Relaxed structures from a DFT study of a Si vacancy near the interface of SiO2 on Si(001) under 1.5% biaxial tension

They can include metastable forms and reference structures, such as a clean host or a free molecule. Learned potentials proposed many of the starting structures, and made any amorphous part.

A periodic cell (H6O69Si132, charge +1, net moment 1 μB), relaxed in r2SCAN:
207
Lattice="11.0519 0 0 0 11.0519 0 0.5807 0.1501 29.684" pbc="T T T"
O 8.467 2.737 0.243
O 2.867 8.311 0.15
Si 4.46 4.174 0.633
Si 1.704 7.213 0.59
Si 3.99 9.442 0.618
Si 1.323 1.265 0.692
Si 7.371 1.599 0.742
Si 7.594 7.49 0.735
Si 9.301 9.233 0.7
Si 9.583 3.811 0.829
Si 2.877 5.503 1.825
Si 8.459 5.592 1.927
Si 0.105 8.327 1.929
Si 5.684 8.32 1.893
Si 2.88 0.013 1.951
Si 5.775 2.81 2.015
Si 8.439 11.004 2.035
Si 0.074 2.641 2.131
Si 4.311 6.859 3.214
Si 4.316 1.393 3.268
Si 1.529 4.138 3.263
Si 7.1 4.215 3.345
Si 9.88 6.878 3.314
Si 1.489 9.694 3.306
Si 6.97 9.701 3.339
Si 9.8 1.269 3.452
Si 2.926 2.771 4.609
Si 2.917 8.264 4.572
Si 8.427 8.279 4.61
Si 5.644 0.028 4.684
Si 8.443 2.764 4.678
Si 0.186 5.504 4.66
Si 5.66 5.533 4.654
Si 0.163 11.002 4.75
Si 1.56 1.391 5.989
Si 7.048 1.395 6.016
Si 4.293 4.134 5.993
Si 9.851 4.125 6.001
Si 1.564 6.897 5.979
Si 7.056 6.909 5.977
Si 4.27 9.65 5.968
Si 9.799 9.622 6.021
Si 0.18 2.752 7.344
Si 2.927 5.521 7.346
Si 8.444 5.513 7.308
Si 0.156 8.252 7.333
Si 5.674 8.287 7.318
Si 2.915 11.041 7.321
Si 8.437 11.043 7.347
Si 5.672 2.76 7.351
Si 4.304 1.349 8.674
Si 9.851 1.366 8.679
Si 1.549 4.13 8.696
Si 7.074 4.141 8.669
Si 4.309 6.91 8.687
Si 9.821 6.874 8.666
Si 1.526 9.669 8.657
Si 7.054 9.651 8.68
Si 2.942 2.732 10.018
Si 8.466 2.759 10.005
Si 5.709 5.526 10.017
Si 11.196 5.511 10.021
Si 2.913 8.313 10.011
Si 8.447 8.259 10.007
Si 5.673 11.019 10.029
Si 11.211 11.021 10.036
Si 7.105 1.341 11.311
Si 4.339 4.125 11.336
Si 1.507 6.944 11.319
Si 1.578 1.336 11.362
Si 9.831 4.128 11.387
Si 7.082 6.893 11.384
Si 9.819 9.625 11.364
Si 4.29 9.655 11.413
Si 2.928 5.552 12.595
Si 5.75 2.735 12.661
Si 11.235 2.715 12.664
Si 5.69 8.242 12.746
Si 11.181 8.26 12.741
Si 8.414 10.988 12.685
Si 8.456 5.544 12.775
Si 2.929 11.042 12.792
Si 9.855 1.295 13.947
Si 1.544 4.194 13.912
Si 7.17 4.027 14.021
Si 4.267 6.852 14.014
Si 4.41 1.399 14.064
Si 1.53 9.596 14.095
Si 7.017 9.661 14.094
Si 9.819 6.911 14.168
Si 3.44 3.332 14.954
Si 8.58 2.692 15.383
Si 11.267 5.476 15.384
Si 2.933 8.176 15.442
Si 11.238 11.059 15.408
Si 8.425 8.357 15.48
Si 5.705 11.075 15.498
O 1.231 1.134 16.067
Si 10.296 3.749 16.63
Si 4.128 9.751 16.695
Si 7.4 1.186 16.756
Si 1.752 6.593 16.773
Si 9.585 9.972 16.786
Si 3.422 3.976 17.176
Si 7.12 7.447 17.213
Si 0.912 2.205 17.269
O 2.824 5.484 17.349
H 3.148 10.667 17.347
O 8.48 11.102 17.276
O 2.317 2.902 17.772
O 4.905 3.935 17.824
H 9.785 4.2 17.939
O 6.829 2.101 17.983
O 0.983 7.297 18.021
O 10.103 9.126 18.088
Si 5.512 8.762 18.254
O 11.287 1.28 18.415
Si 6.266 3.49 18.614
O 7.438 4.631 18.605
O 9.638 6.535 18.78
Si 10.699 7.78 18.796
Si 8.04 6.135 18.955
O 6.054 10.068 19.098
O 4.905 7.701 19.357
Si 11.043 1.241 20.015
O 5.816 3.201 20.123
O 9.447 1.167 20.34
O 11.132 8.245 20.281
O 4.762 0.813 20.628
O 0.661 2.596 20.565
O 7.817 6.342 20.553
Si 5.738 10.582 20.608
O 0.647 10.909 20.572
O 3.273 2.936 20.827
Si 4.763 2.38 21.039
Si 4.667 7.808 20.968
O 1.685 5.01 21.132
O 3.139 7.347 21.243
Si 11.049 9.566 21.227
O 7.146 11.037 21.237
Si 1.812 3.387 21.38
O 5.001 9.351 21.382
Si 8.71 0.245 21.47
O 9.475 9.867 21.501
O 5.633 6.824 21.803
Si 7.105 6.188 22.007
Si 2.409 6.142 22.051
O 5.302 2.583 22.547
O 7.052 4.627 22.457
O 0.773 9.263 22.602
O 3.559 5.322 22.846
O 8.88 1.012 22.868
O 1.559 2.955 22.908
O 1.393 6.768 23.133
O 7.851 7.038 23.163
Si 6.286 3.544 23.405
H 2.02 3.406 23.625
Si 0.692 8.1 23.725
O 10.211 7.754 24.017
O 7.286 2.584 24.241
Si 8.205 1.244 24.31
O 5.387 4.398 24.445
Si 3.991 5.2 24.39
Si 8.751 7.305 24.484
O 7.334 10.961 24.686
O 2.78 4.324 25.038
O 4.152 6.668 25.034
O 1.397 8.598 25.077
O 9.44 1.502 25.322
O 8.864 5.902 25.305
O 8.148 8.512 25.403
O 5.614 8.898 25.438
H 2.888 10.617 25.449
Si 7.036 9.676 25.651
O 0.802 2.747 25.886
Si 4.688 7.742 26.128
Si 2.239 9.494 26.133
Si 2.085 3.631 26.327
Si 10.365 2.281 26.39
O 9.579 3.668 26.752
Si 9.144 5.239 26.757
O 3.395 8.505 26.756
O 3.216 2.698 27.005
O 5.445 4.171 27.131
O 7.026 10.322 27.145
O 5.548 6.869 27.209
O 1.668 4.84 27.303
O 1.23 10.104 27.256
O 5.444 1.457 27.448
O 10.358 6.093 27.449
O 10.626 1.189 27.576
O 7.759 5.376 27.58
Si 4.667 2.857 27.7
Si 6.164 5.479 27.795
Si 6.247 0.241 28.181
Si 11.277 10.902 28.247
Si 0.621 5.594 28.267
O 10.15 9.866 28.812
O 1.44 6.802 28.97
H 7.883 7.399 28.986
O 5.199 10.358 28.996
O 7.334 0.957 29.138
H 2.434 2.301 29.337
O 4.48 3.168 29.284
O 11.138 4.501 29.324
O 5.876 5.412 29.397
O 1.003 0.283 29.598

A periodic cell (H6O69Si132, charge +2), relaxed in r2SCAN:
207
Lattice="11.0519 0 0 0 11.0519 0 0.5807 0.1501 29.684" pbc="T T T"
O 2.853 8.286 0.169
O 8.458 2.703 0.273
Si 4.443 4.159 0.639
Si 1.695 7.186 0.608
Si 3.977 9.421 0.619
Si 1.297 1.25 0.704
Si 7.574 7.458 0.737
Si 9.281 9.207 0.686
Si 7.352 1.574 0.762
Si 9.576 3.78 0.849
Si 2.862 5.473 1.857
Si 8.433 5.56 1.945
Si 0.076 8.293 1.942
Si 5.664 8.286 1.907
Si 5.741 2.777 2.033
Si 2.848 11.03 1.963
Si 8.418 10.963 2.052
Si 0.059 2.609 2.166
Si 4.291 6.827 3.235
Si 4.284 1.352 3.285
Si 1.511 4.104 3.292
Si 9.853 6.841 3.331
Si 1.46 9.652 3.317
Si 7.072 4.175 3.36
Si 6.948 9.659 3.357
Si 9.774 1.228 3.467
Si 2.893 2.72 4.644
Si 2.882 8.218 4.597
Si 8.393 8.23 4.639
Si 8.407 2.713 4.701
Si 0.151 5.46 4.686
Si 5.628 5.487 4.683
Si 5.608 11.032 4.705
Si 0.127 10.948 4.774
Si 1.519 1.331 6.016
Si 7.012 1.34 6.04
Si 4.262 4.082 6.024
Si 9.817 4.069 6.023
Si 1.529 6.848 6.006
Si 7.027 6.85 6.006
Si 4.234 9.599 5.99
Si 9.765 9.568 6.051
Si 8.408 5.444 7.341
Si 5.626 8.22 7.34
Si 5.638 2.703 7.385
Si 11.182 2.683 7.375
Si 2.878 5.459 7.377
Si 11.166 8.191 7.368
Si 2.872 10.979 7.353
Si 8.388 10.981 7.38
Si 4.261 1.291 8.698
Si 9.792 1.302 8.72
Si 1.499 4.057 8.724
Si 7.043 4.073 8.715
Si 4.269 6.838 8.718
Si 9.786 6.797 8.699
Si 1.487 9.599 8.695
Si 6.998 9.575 8.702
Si 2.906 2.678 10.048
Si 2.865 8.226 10.045
Si 8.383 8.167 10.024
Si 5.606 10.939 10.043
Si 8.407 2.677 10.075
Si 11.136 5.41 10.061
Si 5.664 5.451 10.056
Si 11.165 10.959 10.061
Si 1.484 6.808 11.345
Si 1.529 1.29 11.381
Si 6.996 1.253 11.353
Si 4.312 4.048 11.392
Si 7.026 6.817 11.44
Si 9.75 9.543 11.351
Si 4.231 9.583 11.437
Si 9.771 4.053 11.466
Si 5.652 2.607 12.733
Si 11.231 2.662 12.729
Si 2.916 5.473 12.668
Si 11.097 8.122 12.682
Si 8.345 10.893 12.677
Si 8.326 5.396 12.847
Si 5.635 8.199 12.772
Si 2.869 10.984 12.797
Si 9.786 1.207 13.905
Si 1.625 4.079 14.02
Si 1.365 9.538 13.978
Si 9.751 6.808 14.147
Si 4.192 6.871 14.1
Si 6.963 9.605 14.133
Si 4.258 1.319 14.172
Si 7.016 3.892 14.185
Si 8.583 2.565 15.339
Si 2.867 8.343 15.329
Si 11.053 10.879 15.295
Si 11.208 5.346 15.369
O 4.913 6.046 15.357
Si 3.263 3.07 15.451
Si 8.343 8.211 15.477
Si 5.673 11.048 15.534
Si 5.263 4.475 15.709
O 1.108 0.834 15.982
Si 1.419 6.954 16.461
Si 10.307 3.59 16.62
Si 4.106 9.736 16.734
Si 7.41 1.153 16.784
Si 9.479 9.864 16.802
O 2.511 2.733 16.918
Si 1.011 2.061 17.045
O 5.764 4.396 17.266
O 8.437 11.024 17.306
Si 7.261 7.433 17.36
H 3.189 10.624 17.502
O 1.008 7.438 17.931
O 6.987 2.133 18.03
H 9.873 4.008 17.967
O 10.072 9.131 18.138
Si 5.525 8.72 18.249
O 0.58 1.347 18.429
Si 6.547 3.636 18.481
O 7.818 4.597 18.861
O 9.822 6.56 18.933
Si 10.785 7.868 18.87
O 6.07 10.087 18.976
Si 8.241 6.154 19.121
O 4.957 7.711 19.404
O 5.58 3.479 19.745
Si 11.178 1.352 19.989
O 9.562 1.223 20.217
O 11.354 8.383 20.275
O 4.877 0.97 20.376
O 0.64 2.767 20.546
Si 5.795 10.702 20.462
O 0.77 11.053 20.645
O 7.905 6.524 20.651
Si 4.775 2.535 20.798
O 3.236 2.974 20.767
Si 4.723 7.939 21.008
O 7.232 11.12 21.042
O 1.756 5.146 21.091
Si 11.16 9.69 21.242
Si 8.79 0.306 21.336
O 3.2 7.486 21.302
O 5.037 9.517 21.295
Si 1.825 3.519 21.352
O 9.557 9.925 21.367
O 5.701 7.007 21.885
Si 2.46 6.25 22.059
Si 7.16 6.339 22.089
O 5.441 2.72 22.253
O 7.097 4.766 22.473
O 0.778 9.363 22.659
O 8.914 1.012 22.771
O 3.591 5.399 22.844
O 1.556 3.102 22.877
O 1.417 6.855 23.122
O 7.914 7.159 23.248
Si 6.322 3.589 23.295
H 2.019 3.527 23.608
Si 0.741 8.176 23.762
O 7.292 2.575 24.098
O 10.283 7.805 24.125
Si 8.229 1.249 24.214
O 5.362 4.314 24.377
Si 4.016 5.2 24.385
Si 8.815 7.368 24.576
O 7.373 10.966 24.638
O 2.78 4.356 25.028
O 4.232 6.643 25.064
O 1.508 8.663 25.078
O 9.452 1.537 25.233
O 8.882 5.938 25.352
O 5.672 8.889 25.421
O 8.219 8.571 25.495
Si 7.07 9.712 25.647
H 2.969 10.681 25.567
O 0.808 2.742 25.846
Si 4.751 7.744 26.14
Si 2.314 9.524 26.186
Si 10.371 2.271 26.338
Si 2.079 3.635 26.303
O 9.594 3.654 26.738
Si 9.149 5.222 26.782
O 3.466 8.511 26.778
O 3.206 2.701 26.984
O 5.42 4.191 27.127
O 7.011 10.376 27.127
O 5.608 6.886 27.237
O 1.646 4.819 27.301
O 1.267 10.078 27.305
O 10.616 1.146 27.503
O 5.423 1.471 27.467
O 10.346 6.073 27.504
O 7.763 5.32 27.606
Si 4.646 2.872 27.694
Si 6.172 5.472 27.812
Si 6.223 0.251 28.188
Si 11.265 10.889 28.235
Si 0.617 5.56 28.292
O 10.139 9.85 28.806
O 1.446 6.763 28.991
H 7.855 7.362 28.992
O 5.189 10.344 29.002
O 7.311 0.946 29.159
O 4.447 3.18 29.278
H 2.434 2.289 29.365
O 11.144 4.463 29.353
O 5.872 5.396 29.416
O 0.942 0.309 29.602

A periodic cell (H6O69Si132, charge +2), relaxed in r2SCAN:
207
Lattice="11.0519 0 0 0 11.0519 0 0.5807 0.1501 29.684" pbc="T T T"
O 2.865 8.307 0.158
O 8.463 2.732 0.251
Si 4.462 4.17 0.625
Si 1.703 7.208 0.588
Si 3.989 9.439 0.614
Si 1.322 1.261 0.683
Si 7.369 1.592 0.742
Si 7.593 7.487 0.733
Si 9.299 9.231 0.697
Si 9.582 3.809 0.826
Si 2.881 5.499 1.831
Si 8.457 5.59 1.93
Si 0.102 8.324 1.934
Si 5.684 8.318 1.896
Si 2.878 0.012 1.95
Si 5.771 2.806 2.019
Si 8.442 11 2.042
Si 0.076 2.638 2.129
Si 4.314 6.859 3.217
Si 4.311 1.389 3.27
Si 1.528 4.134 3.264
Si 7.099 4.215 3.346
Si 9.877 6.876 3.318
Si 1.489 9.692 3.305
Si 6.97 9.698 3.342
Si 9.802 1.271 3.453
Si 2.92 2.766 4.618
Si 2.918 8.264 4.578
Si 8.424 8.278 4.618
Si 5.64 0.027 4.688
Si 8.443 2.765 4.683
Si 0.184 5.502 4.663
Si 5.663 5.536 4.663
Si 0.163 11 4.756
Si 1.557 1.38 6.007
Si 7.046 1.394 6.014
Si 4.292 4.133 5.99
Si 9.852 4.125 6.008
Si 1.565 6.894 5.979
Si 7.063 6.91 5.995
Si 4.271 9.648 5.975
Si 9.802 9.62 6.025
Si 5.668 2.763 7.348
Si 2.927 5.518 7.345
Si 8.456 5.513 7.327
Si 0.159 8.248 7.336
Si 5.673 8.291 7.333
Si 2.918 11.033 7.341
Si 8.432 11.045 7.347
Si 0.174 2.753 7.36
Si 4.308 1.356 8.68
Si 9.838 1.361 8.689
Si 1.555 4.13 8.702
Si 7.066 4.142 8.668
Si 4.31 6.899 8.689
Si 9.842 6.878 8.687
Si 1.529 9.646 8.675
Si 7.059 9.659 8.689
Si 2.946 2.739 10.026
Si 8.439 2.763 10.014
Si 5.713 5.529 10.023
Si 11.221 5.509 10.047
Si 2.92 8.28 10.032
Si 8.452 8.264 10.011
Si 5.674 11.035 10.04
Si 11.208 11.015 10.032
Si 1.575 1.334 11.348
Si 4.35 4.127 11.35
Si 7.088 1.353 11.351
Si 9.815 4.136 11.367
Si 1.541 6.911 11.394
Si 7.088 6.899 11.384
Si 4.296 9.648 11.394
Si 9.823 9.626 11.366
Si 11.203 2.707 12.621
Si 5.748 2.789 12.716
Si 3.021 5.534 12.7
Si 5.7 8.262 12.733
Si 8.424 10.998 12.693
Si 8.453 5.54 12.77
Si 11.185 8.264 12.752
Si 2.919 11.016 12.755
Si 1.483 4.163 13.9
Si 4.396 1.339 14.04
Si 9.843 1.321 13.952
Si 7.15 4.108 14.085
Si 4.37 6.9 14.097
Si 1.532 9.605 14.096
Si 7.022 9.678 14.086
Si 9.822 6.906 14.158
Si 3.182 3.062 14.995
Si 8.566 2.715 15.385
Si 11.254 5.473 15.39
Si 2.933 8.204 15.443
Si 11.24 11.086 15.384
Si 8.42 8.352 15.456
Si 5.708 11.068 15.51
O 1.232 1.174 16.058
Si 10.273 3.758 16.65
Si 4.108 9.773 16.708
Si 7.404 1.195 16.757
Si 1.757 6.596 16.752
Si 9.59 9.98 16.783
Si 3.41 3.959 17.143
Si 7.129 7.481 17.187
Si 0.879 2.214 17.292
O 2.849 5.477 17.276
O 8.487 11.107 17.264
H 3.151 10.713 17.36
O 4.912 3.899 17.727
O 2.299 2.91 17.769
O 6.836 2.092 17.996
H 9.769 4.222 17.957
O 0.984 7.263 18.017
O 10.131 9.127 18.063
Si 5.493 8.773 18.253
O 11.273 1.257 18.413
Si 6.25 3.489 18.584
O 7.41 4.641 18.555
O 9.611 6.557 18.744
Si 10.705 7.775 18.786
Si 8.023 6.13 18.937
O 6.077 10.06 19.087
O 4.911 7.692 19.341
Si 11.031 1.228 20.022
O 5.761 3.246 20.083
O 9.435 1.152 20.338
O 11.13 8.237 20.268
O 0.645 2.593 20.548
O 7.799 6.332 20.528
O 4.777 0.825 20.579
Si 5.739 10.585 20.596
O 0.641 10.899 20.57
O 3.249 2.915 20.825
Si 4.75 2.386 21.018
Si 4.66 7.807 20.958
O 1.68 5.004 21.121
O 3.136 7.334 21.221
Si 11.045 9.554 21.226
O 7.139 11.023 21.244
Si 1.793 3.381 21.378
O 4.976 9.359 21.351
Si 8.706 0.228 21.474
O 9.468 9.848 21.487
O 5.636 6.839 21.795
Si 2.408 6.133 22.043
Si 7.102 6.187 21.998
O 7.042 4.626 22.44
O 5.311 2.576 22.515
O 0.77 9.251 22.596
O 3.561 5.316 22.834
O 8.888 0.99 22.871
O 1.528 2.954 22.902
O 1.395 6.762 23.124
O 7.865 7.031 23.143
Si 6.285 3.536 23.389
H 1.988 3.4 23.624
Si 0.694 8.091 23.724
O 10.215 7.743 24.02
O 7.288 2.576 24.218
Si 8.205 1.236 24.308
O 5.379 4.378 24.431
Si 3.988 5.19 24.382
Si 8.751 7.297 24.478
O 7.329 10.957 24.687
O 2.772 4.32 25.029
O 4.159 6.656 25.028
O 1.405 8.593 25.07
O 9.437 1.501 25.321
O 8.856 5.894 25.299
O 8.143 8.505 25.39
O 5.61 8.893 25.435
H 2.893 10.612 25.457
Si 7.033 9.669 25.647
O 0.802 2.742 25.886
Si 4.687 7.733 26.123
Si 2.242 9.486 26.133
Si 2.087 3.626 26.323
Si 10.365 2.278 26.388
O 9.579 3.663 26.753
Si 9.145 5.235 26.752
O 3.394 8.492 26.756
O 3.222 2.695 26.999
O 5.454 4.165 27.129
O 7.026 10.312 27.144
O 5.55 6.864 27.207
O 1.675 4.831 27.308
O 1.228 10.091 27.256
O 5.45 1.453 27.449
O 10.363 6.09 27.438
O 10.625 1.184 27.575
O 7.765 5.377 27.585
Si 4.672 2.853 27.694
Si 6.169 5.476 27.791
Si 6.249 0.233 28.177
Si 11.277 10.896 28.242
Si 0.622 5.589 28.26
O 10.149 9.864 28.815
O 1.439 6.795 28.974
H 7.879 7.396 28.986
O 5.198 10.354 28.996
O 7.335 0.943 29.145
H 2.436 2.3 29.332
O 4.482 3.164 29.281
O 11.131 4.503 29.322
O 5.878 5.409 29.397
O 1.004 0.277 29.596

A periodic cell (H6O69Si132, charge +3, net moment 1 μB), relaxed in r2SCAN:
207
Lattice="11.0519 0 0 0 11.0519 0 0.5807 0.1501 29.684" pbc="T T T"
O 2.851 8.283 0.184
O 8.46 2.698 0.284
Si 4.432 4.154 0.621
Si 1.69 7.182 0.598
Si 3.976 9.419 0.62
Si 1.293 1.24 0.687
Si 7.569 7.451 0.728
Si 9.274 9.202 0.671
Si 7.349 1.571 0.75
Si 9.58 3.78 0.841
Si 2.861 5.468 1.87
Si 8.43 5.559 1.95
Si 0.069 8.295 1.95
Si 5.666 8.28 1.916
Si 5.733 2.775 2.037
Si 2.844 11.031 1.969
Si 8.418 10.957 2.06
Si 0.07 2.607 2.164
Si 4.291 6.823 3.239
Si 4.284 1.347 3.29
Si 1.511 4.1 3.301
Si 9.851 6.839 3.337
Si 1.461 9.65 3.316
Si 7.069 4.173 3.355
Si 6.95 9.653 3.365
Si 9.775 1.232 3.458
Si 2.884 8.219 4.611
Si 2.895 2.716 4.658
Si 8.407 2.715 4.71
Si 0.154 5.46 4.697
Si 5.633 5.487 4.698
Si 8.398 8.227 4.656
Si 5.611 11.03 4.715
Si 0.126 10.946 4.781
Si 1.521 1.323 6.027
Si 7.017 1.338 6.046
Si 4.269 4.075 6.034
Si 9.819 4.07 6.03
Si 1.534 6.846 6.015
Si 7.031 6.853 6.024
Si 4.238 9.598 6.003
Si 9.77 9.567 6.062
Si 5.64 2.689 7.403
Si 11.186 2.684 7.387
Si 8.415 5.444 7.358
Si 2.897 5.466 7.388
Si 5.629 8.226 7.363
Si 11.179 8.191 7.386
Si 2.872 10.97 7.373
Si 8.395 10.983 7.391
Si 4.261 1.274 8.723
Si 9.802 1.298 8.732
Si 1.522 4.054 8.72
Si 7.038 4.075 8.719
Si 4.277 6.845 8.743
Si 9.796 6.8 8.714
Si 1.499 9.587 8.725
Si 7.007 9.59 8.721
Si 8.392 8.181 10.033
Si 2.912 2.678 10.063
Si 8.402 2.68 10.071
Si 11.186 5.426 10.059
Si 5.673 5.451 10.076
Si 2.879 8.219 10.096
Si 5.597 10.922 10.09
Si 11.178 10.957 10.082
Si 1.555 1.277 11.396
Si 7.001 1.267 11.369
Si 9.823 4.028 11.413
Si 4.295 4.071 11.406
Si 1.516 6.79 11.403
Si 7.04 6.826 11.441
Si 9.77 9.534 11.367
Si 4.252 9.545 11.52
Si 11.225 2.647 12.72
Si 11.132 8.136 12.71
Si 8.33 10.882 12.671
Si 5.627 2.656 12.771
Si 2.921 5.435 12.76
Si 8.467 5.488 12.786
Si 2.891 11.002 12.844
Si 5.629 8.094 12.873
Si 9.783 1.184 13.871
Si 7.331 3.804 13.897
Si 1.456 9.498 14.008
Si 1.539 4.049 14.063
Si 6.952 9.601 14.132
Si 4.277 1.364 14.243
Si 9.855 6.803 14.218
Si 4.294 6.659 14.292
Si 11.031 10.817 15.264
Si 8.63 2.585 15.373
Si 2.864 8.223 15.368
Si 8.325 8.184 15.436
Si 3.125 3.039 15.52
Si 11.302 5.412 15.489
Si 5.675 11.03 15.551
O 1.023 0.787 15.998
Si 4.312 4.977 16.235
Si 10.331 3.627 16.642
Si 4.085 9.7 16.699
Si 7.379 1.174 16.765
Si 1.839 6.651 16.764
Si 9.46 9.865 16.835
O 2.438 2.608 16.987
Si 0.92 1.996 17.084
O 5.608 4.592 17.177
O 3.14 5.701 17.156
O 8.447 11.07 17.322
Si 7.324 7.561 17.373
H 3.166 10.609 17.443
O 6.865 2.266 17.877
H 9.806 3.95 17.985
O 1.144 7.296 18.084
O 10.173 9.082 18.069
Si 5.529 8.799 18.254
O 0.447 1.266 18.436
Si 6.407 3.762 18.362
O 7.707 4.691 18.726
O 9.827 6.556 18.891
Si 10.872 7.816 18.852
O 6.081 10.157 18.979
Si 8.246 6.191 19.094
O 5.016 7.745 19.389
O 5.476 3.548 19.644
Si 11.105 1.353 20.011
O 4.844 1.024 20.325
O 9.492 1.252 20.253
O 11.315 8.386 20.285
O 0.606 2.783 20.491
Si 5.755 10.757 20.466
O 7.914 6.516 20.631
Si 4.735 2.591 20.741
O 0.698 11.067 20.683
O 3.193 3.002 20.763
Si 4.728 7.967 20.991
O 7.168 0.12 21.1
O 1.718 5.172 21.074
Si 11.088 9.688 21.244
Si 1.772 3.543 21.323
O 3.211 7.484 21.254
O 4.985 9.559 21.266
O 9.479 9.916 21.331
Si 8.739 0.31 21.363
O 5.725 7.064 21.878
Si 2.452 6.269 22.026
Si 7.172 6.367 22.079
O 5.454 2.775 22.169
O 7.093 4.801 22.479
O 0.686 9.378 22.673
O 8.922 0.976 22.809
O 1.476 3.124 22.844
O 3.579 5.412 22.816
O 1.433 6.893 23.101
O 7.951 7.179 23.227
Si 6.309 3.605 23.261
H 1.941 3.543 23.577
Si 0.735 8.188 23.767
O 7.267 2.573 24.059
Si 8.2 1.251 24.224
O 10.309 7.763 24.197
O 5.329 4.295 24.35
Si 3.994 5.197 24.357
Si 8.815 7.366 24.584
O 7.334 10.978 24.654
O 2.75 4.359 25
O 4.222 6.629 25.059
O 1.531 8.701 25.057
O 9.405 1.551 25.263
O 8.836 5.935 25.364
O 5.658 8.88 25.417
O 8.21 8.578 25.487
Si 7.052 9.707 25.643
H 2.999 10.7 25.612
O 0.791 2.739 25.84
Si 4.739 7.732 26.131
Si 2.326 9.533 26.189
Si 10.355 2.275 26.343
Si 2.064 3.636 26.279
O 9.594 3.662 26.76
Si 9.136 5.226 26.788
O 3.459 8.498 26.783
O 3.199 2.71 26.965
O 5.426 4.183 27.124
O 6.996 10.358 27.135
O 5.601 6.879 27.232
O 1.635 4.817 27.289
O 1.267 10.072 27.312
O 10.615 1.149 27.51
O 5.41 1.465 27.469
O 10.335 6.083 27.505
O 7.761 5.318 27.636
Si 4.635 2.871 27.677
Si 6.166 5.469 27.806
Si 6.214 0.246 28.181
Si 11.262 10.887 28.228
Si 0.611 5.561 28.275
O 10.13 9.847 28.8
O 1.446 6.758 28.988
H 7.842 7.355 28.987
O 5.184 10.349 29.014
O 7.305 0.945 29.155
H 2.427 2.269 29.34
O 4.43 3.179 29.268
O 11.143 4.471 29.353
O 5.854 5.398 29.414
O 0.926 0.296 29.612
